Relaxed crystal structures

TiGe3O6 (R3), relaxed in r2SCAN:
{"group": "R3", "cell": {"a": 4.914, "c": 20.455}, "sites": [["Ge", "3a", 0, 0, 0.101], ["Ge", "3a", 0, 0, 0.9013], ["Ti", "3a", 0, 0, 0.3341], ["Ge", "3a", 0, 0, 0.6682], ["O", "9b", 0.3493, 0.009, 0.0525], ["O", "9b", 0.6602, 0.01, 0.9499]]}

Ge2O3 (R-3), relaxed in r2SCAN:
{"group": "R-3", "cell": {"a": 4.849, "c": 20.49}, "sites": [["Ge", "6c", 0, 0, 0.0995], ["Ge", "6c", 0, 0, 0.3332], ["O", "18f", 0.0004, 0.3508, 0.0506]]}

Sn2GeO4 (P42/mbc), relaxed in r2SCAN:
{"group": "P4_2/mbc", "cell": {"a": 8.436, "c": 5.793}, "sites": [["Sn", "8h", 0.1398, 0.1629, 0], ["Ge", "4d", 0, 0.5, 0.25], ["O", "8g", 0.659, 0.159, 0.25], ["O", "8h", 0.097, 0.6163, 0]]}

HfGeO3 (R-3), relaxed in r2SCAN:
{"group": "R-3", "cell": {"a": 5.29, "c": 20.203}, "sites": [["Ge", "6c", 0, 0, 0.1013], ["Hf", "6c", 0, 0, 0.3323], ["O", "18f", 0.3276, -0.0016, 0.0539]]}

SrGeO2 (P21/m), relaxed in PBEsol:
{"group": "P2_1/m", "cell": {"a": 6.668, "b": 4.003, "c": 5.852, "beta": 112.7}, "sites": [["Sr", "2e", 0.7253, 0.25, 0.9407], ["Ge", "2e", 0.1076, 0.25, 0.5108], ["O", "2e", 0.1694, 0.25, 0.239], ["O", "2e", 0.3329, 0.25, 0.8018]]}

Y2GeO4 (C2/m), relaxed in PBEsol:
{"group": "I2/m", "cell": {"a": 6.321, "b": 3.772, "c": 17.081, "beta": 89.66}, "sites": [["Y", "4i", 0.6654, 0, 0.0872], ["Y", "4i", 0.6651, 0, 0.58], ["Ge", "4i", 0.1327, 0, 0.2486], ["O", "4i", 0.3304, 0, 0.0487], ["O", "4i", 0.3289, 0, 0.5492], ["O", "4i", 0.9912, 0, 0.1587], ["O", "4i", 0.0109, 0, 0.6605]]}

Nd2GeO4 (C2/m), relaxed in r2SCAN:
{"group": "I2/m", "cell": {"a": 6.676, "b": 3.946, "c": 17.448, "beta": 89.46}, "sites": [["Nd", "4i", 0.6639, 0, 0.0908], ["Nd", "4i", 0.6653, 0, 0.582], ["Ge", "4i", 0.1395, 0, 0.2484], ["O", "4i", 0.3317, 0, 0.0479], ["O", "4i", 0.3293, 0, 0.551], ["O", "4i", -0.0003, 0, 0.1625], ["O", "4i", 1.0032, 0, 0.6645]]}

ScGeO3 (P-31m), relaxed in r2SCAN:
{"group": "P-31m", "cell": {"a": 5.235, "c": 5.899}, "sites": [["Sc", "2c", "1/3", "2/3", 0], ["Ge", "2e", 0, 0, 0.295], ["O", "6k", 0.32, 0, 0.19]]}

SnGeO3 (R-3), relaxed in PBEsol:
{"group": "R-3", "cell": {"a": 4.963, "c": 21.028}, "sites": [["Sn", "6c", 0, 0, 0.1043], ["Ge", "6c", 0, 0, 0.3332], ["O", "18f", 0.3655, -0.0004, 0.05]]}
